Relaxed surfaces of V6O13 (C2)

Miller indices refer to the conventional cell with roughly a = 11.9 Å, b = 3.7 Å, c = 10.1 Å, beta = 100.9°. A slab's termination, or an adsorbate's site, needn't be the most stable one. Unless it was free, the lattice is the bulk crystal's, which may come from another functional.

A (001) slab (52 O and 24 V atoms), relaxed in r2SCAN:
76
Lattice="3.6501 0 0 0 11.8927 0 0 0 32.6135" pbc="T T F"
O 3.635 0.026 7.281
O 1.81 2.185 7.319
O 3.635 3.76 7.282
O 1.81 5.973 7.281
O 3.635 8.131 7.319
O 1.81 9.707 7.282
V 3.635 1.746 7.735
V 1.81 4.186 7.72
V 1.81 7.692 7.735
V 3.635 10.133 7.72
O 1.81 4.192 9.35
O 3.635 10.139 9.35
O 3.635 1.745 9.367
O 1.81 7.691 9.367
O 3.636 0.01 11.321
O 1.81 2.104 11.341
O 3.635 3.785 11.328
V 1.811 4.097 11.326
O 1.811 5.956 11.321
O 3.635 8.051 11.341
O 1.81 9.732 11.328
V 3.635 10.043 11.326
V 3.636 1.67 11.353
V 1.811 7.616 11.353
O 3.636 1.714 13.302
O 1.81 4.216 13.286
O 1.811 7.661 13.302
O 3.635 10.162 13.286
V 3.635 1.814 14.949
V 1.81 4.219 14.927
V 1.81 7.761 14.949
V 3.635 10.166 14.927
O 3.635 3.776 15.171
O 1.81 9.723 15.171
O 1.81 2.193 15.385
O 1.81 5.908 15.381
O 3.635 8.14 15.385
O 3.635 11.854 15.381
O 3.635 1.845 17.228
O 1.81 4.077 17.232
O 1.81 7.792 17.228
O 3.635 10.024 17.232
O 1.81 0.262 17.443
O 3.635 6.209 17.443
V 1.81 2.224 17.664
V 1.81 5.766 17.686
V 3.635 8.171 17.664
V 3.635 11.712 17.686
O 1.811 2.324 19.311
O 1.81 5.769 19.327
O 3.636 8.271 19.311
O 3.635 11.716 19.327
O 1.81 0.253 21.285
O 3.635 1.935 21.273
V 1.811 2.369 21.261
O 1.811 4.029 21.293
V 1.81 5.888 21.288
O 3.635 6.2 21.285
O 1.81 7.881 21.273
V 3.636 8.316 21.261
O 3.636 9.975 21.293
V 3.636 11.834 21.288
O 1.81 2.294 23.247
O 3.635 8.241 23.247
O 1.81 5.793 23.264
O 3.635 11.739 23.264
V 1.81 2.293 24.879
V 1.81 5.799 24.893
V 3.635 8.239 24.879
V 3.635 11.745 24.893
O 1.81 0.278 25.331
O 3.635 1.854 25.294
O 1.81 4.012 25.333
O 3.635 6.225 25.331
O 1.81 7.8 25.294
O 3.635 9.959 25.333
